Relaxed structures: Fm-3m Ag(110) on C2/c GdNbO4(010)

7 cells of Ag(110) on 3 of GdNbO4(010), with [1-1-1] along [100]; the film is strained by +2.3% and −3.9% in the plane and +1.6% along its normal. The learned potential PET-MAD placed the film on the substrate, for up to three pairs of terminations. DFT then relaxed up to 6 Å on each side of the interface, with the rest of the substrate held and the rest of the film rigid, and the same atoms of each slab alone.

The interface (Ag56Gd24Nb24O96), relaxed in r2SCAN+rVV10:
200
Lattice="-4.6972 5.3099 0 -10.5877 -5.3099 0 0 0 48" pbc="T T F"
O -10.439 -1.091 7.374
O -5.345 -1.091 7.374
O -12.482 1.103 7.373
O -7.386 1.103 7.373
O -2.292 1.103 7.373
O -4.947 4.219 7.374
Gd -9.114 -2.654 8.361
Nb -11.464 0.002 8.419
Nb -6.369 0.002 8.419
Nb -1.274 0.002 8.419
Gd -8.717 2.656 8.361
Gd -3.622 2.656 8.361
O -10.633 -4.035 9.24
O -12.687 -1.275 9.235
O -7.592 -1.275 9.235
O -10.236 1.275 9.24
O -5.141 1.275 9.24
O -7.194 4.035 9.235
O -8.144 -3.988 10.051
O -10.082 -1.322 10.051
O -4.987 -1.322 10.051
O -7.746 1.322 10.051
O -2.651 1.322 10.051
O -4.59 3.988 10.051
Nb -14.012 0.002 10.822
Nb -8.917 0.002 10.822
Nb -3.822 0.002 10.822
Gd -11.661 -2.654 11.065
Gd -6.566 -2.654 11.065
Gd -6.168 2.656 11.065
O -10.531 -4.464 11.94
O -12.794 -0.845 11.938
O -7.699 -0.845 11.938
O -2.604 -0.845 11.938
O -10.133 0.846 11.94
O -5.038 0.846 11.94
O -7.921 -3.495 12.814
O -10.309 -1.815 12.814
O -5.214 -1.815 12.814
O -7.524 1.815 12.814
O -2.429 1.815 12.814
O -4.816 3.495 12.814
Gd -11.464 0 13.71
Gd -6.369 0 13.71
Gd -1.274 0 13.71
Nb -9.115 -2.655 13.956
Nb -8.717 2.655 13.956
Nb -3.622 2.655 13.956
O -10.266 -3.954 14.777
O -13.059 -1.356 14.777
O -7.964 -1.356 14.777
O -2.869 -1.356 14.777
O -9.868 1.356 14.777
O -4.773 1.356 14.777
O -10.512 -1.356 15.482
O -5.417 -1.356 15.482
O -12.416 1.356 15.482
O -7.321 1.356 15.482
O -2.226 1.356 15.482
O -5.019 3.954 15.482
Nb -11.663 -2.655 16.303
Nb -6.568 -2.655 16.303
Nb -6.17 2.655 16.303
Gd -14.011 0 16.549
Gd -8.916 0 16.549
Gd -3.821 0 16.549
O -10.469 -3.495 17.444
O -12.856 -1.815 17.444
O -7.761 -1.815 17.444
O -10.071 1.815 17.444
O -4.976 1.815 17.444
O -7.364 3.495 17.444
O -10.27 -0.84 18.322
O -5.175 -0.84 18.322
O -12.657 0.84 18.322
O -7.562 0.84 18.322
O -2.467 0.84 18.322
O -4.777 4.47 18.322
Gd -9.115 -2.655 19.217
Gd -8.717 2.655 19.217
Gd -3.622 2.655 19.217
Nb -11.464 0 19.463
Nb -6.369 0 19.463
Nb -1.274 0 19.463
O -10.711 -4.011 20.284
O -12.614 -1.299 20.284
O -7.519 -1.299 20.284
O -10.313 1.299 20.284
O -5.218 1.299 20.284
O -7.122 4.01 20.284
O -8.163 -4.011 20.989
O -10.067 -1.299 20.989
O -4.972 -1.299 20.989
O -7.766 1.299 20.989
O -2.671 1.299 20.989
O -4.574 4.01 20.989
Nb -14.011 0 21.81
Nb -8.916 0 21.81
Nb -3.821 0 21.81
Gd -11.663 -2.655 22.057
Gd -6.568 -2.655 22.057
Gd -6.17 2.655 22.057
O -10.508 -4.47 22.952
O -12.818 -0.84 22.952
O -7.723 -0.84 22.952
O -2.628 -0.84 22.952
O -10.11 0.84 22.952
O -5.015 0.84 22.952
O -7.926 -3.501 23.838
O -10.309 -1.805 23.837
O -5.211 -1.808 23.838
O -7.523 1.804 23.836
O -2.428 1.808 23.843
O -4.817 3.503 23.842
Gd -11.467 -0.001 24.726
Gd -6.364 0.001 24.726
Gd -1.275 0 24.727
Nb -9.119 -2.654 24.975
Nb -8.713 2.653 24.974
Nb -3.623 2.656 24.981
O -10.317 -3.935 25.766
O -13.021 -1.363 25.768
O -7.915 -1.372 25.768
O -2.822 -1.372 25.763
O -9.915 1.371 25.765
O -4.811 1.365 25.77
O -10.413 -1.351 26.533
O -5.318 -1.361 26.531
O -12.518 1.359 26.527
O -7.42 1.356 26.534
O -2.317 1.368 26.548
O -4.924 3.941 26.545
Nb -6.568 -2.658 27.266
Nb -11.67 -2.634 27.305
Nb -6.162 2.637 27.311
Gd -14.042 0.019 27.541
Gd -3.798 -0.015 27.539
Gd -8.91 -0.003 27.553
O -10.672 -3.655 28.434
O -12.643 -1.56 28.431
O -7.558 -1.627 28.416
O -10.277 1.605 28.404
O -5.206 1.555 28.44
O -7.143 3.685 28.427
Ag -1.202 -0.12 30.461
Ag -7.954 -2.427 30.603
Ag -10.752 -1.638 30.573
Ag -13.675 -0.894 30.608
Ag -4.014 0.65 30.637
Ag -6.916 1.379 30.557
Ag -9.71 2.169 30.604
Ag -8.836 -0.122 31.938
Ag -9.861 -3.953 31.96
Ag -5.975 -0.885 31.971
Ag -11.699 0.628 31.965
Ag -2.102 2.133 31.989
Ag -4.99 2.94 31.992
Ag -7.816 3.689 31.97
Ag -10.765 -1.644 33.448
Ag -6.906 1.39 33.449
Ag -7.918 -2.403 33.457
Ag -13.612 -0.895 33.487
Ag -1.2 -0.121 33.473
Ag -4.064 0.647 33.495
Ag -9.762 2.148 33.465
Ag -9.851 -3.917 34.914
Ag -5.997 -0.883 34.92
Ag -8.836 -0.127 34.906
Ag -11.682 0.631 34.92
Ag -2.11 2.153 34.922
Ag -4.978 2.911 34.922
Ag -7.827 3.667 34.916
Ag -7.917 -2.401 36.404
Ag -10.772 -1.642 36.404
Ag -13.626 -0.884 36.404
Ag -1.196 -0.125 36.404
Ag -4.05 0.634 36.404
Ag -6.905 1.392 36.404
Ag -9.76 2.151 36.404
Ag -9.848 -3.92 37.856
Ag -5.981 -0.886 37.856
Ag -8.836 -0.127 37.856
Ag -11.691 0.631 37.856
Ag -2.115 2.148 37.856
Ag -4.97 2.907 37.856
Ag -7.824 3.666 37.856
Ag -7.916 -2.403 39.36
Ag -10.77 -1.644 39.36
Ag -13.625 -0.886 39.36
Ag -1.194 -0.127 39.36
Ag -4.049 0.631 39.36
Ag -6.904 1.39 39.36
Ag -9.758 2.148 39.36
Ag -9.851 -3.921 40.726
Ag -5.985 -0.887 40.726
Ag -8.839 -0.128 40.726
Ag -11.694 0.63 40.726
Ag -2.118 2.147 40.726
Ag -4.973 2.906 40.726
Ag -7.828 3.665 40.726

The strained slab of Fm-3m Ag(110) alone (Ag56), relaxed in r2SCAN+rVV10:
56
Lattice="-4.6972 5.3099 0 -10.5877 -5.3099 0 0 0 24" pbc="T T F"
Ag -7.919 -2.393 6.939
Ag -10.775 -1.638 6.943
Ag -13.633 -0.885 6.947
Ag -1.192 -0.129 6.943
Ag -4.048 0.627 6.941
Ag -6.907 1.391 6.937
Ag -9.756 2.157 6.94
Ag -9.846 -3.913 8.307
Ag -5.983 -0.881 8.309
Ag -8.839 -0.121 8.31
Ag -11.692 0.642 8.305
Ag -2.114 2.147 8.309
Ag -4.971 2.9 8.312
Ag -7.82 3.666 8.313
Ag -7.915 -2.396 9.819
Ag -10.771 -1.64 9.817
Ag -13.623 -0.884 9.817
Ag -1.191 -0.128 9.818
Ag -4.046 0.63 9.82
Ag -6.902 1.391 9.819
Ag -9.76 2.154 9.819
Ag -9.847 -3.915 11.265
Ag -5.981 -0.882 11.27
Ag -8.839 -0.121 11.268
Ag -11.693 0.636 11.267
Ag -2.113 2.15 11.267
Ag -4.966 2.909 11.27
Ag -7.822 3.667 11.269
Ag -7.914 -2.399 12.741
Ag -10.769 -1.64 12.741
Ag -13.623 -0.882 12.741
Ag -1.193 -0.123 12.741
Ag -4.048 0.636 12.741
Ag -6.902 1.394 12.741
Ag -9.757 2.153 12.741
Ag -9.845 -3.918 14.193
Ag -5.979 -0.884 14.193
Ag -8.833 -0.125 14.193
Ag -11.688 0.633 14.193
Ag -2.112 2.15 14.193
Ag -4.967 2.909 14.193
Ag -7.821 3.668 14.193
Ag -7.913 -2.401 15.696
Ag -10.767 -1.642 15.696
Ag -13.622 -0.884 15.696
Ag -1.192 -0.125 15.696
Ag -4.046 0.633 15.696
Ag -6.901 1.392 15.696
Ag -9.755 2.15 15.696
Ag -9.849 -3.919 17.063
Ag -5.982 -0.885 17.063
Ag -8.837 -0.126 17.063
Ag -11.691 0.632 17.063
Ag -2.115 2.149 17.063
Ag -4.97 2.908 17.063
Ag -7.825 3.667 17.063
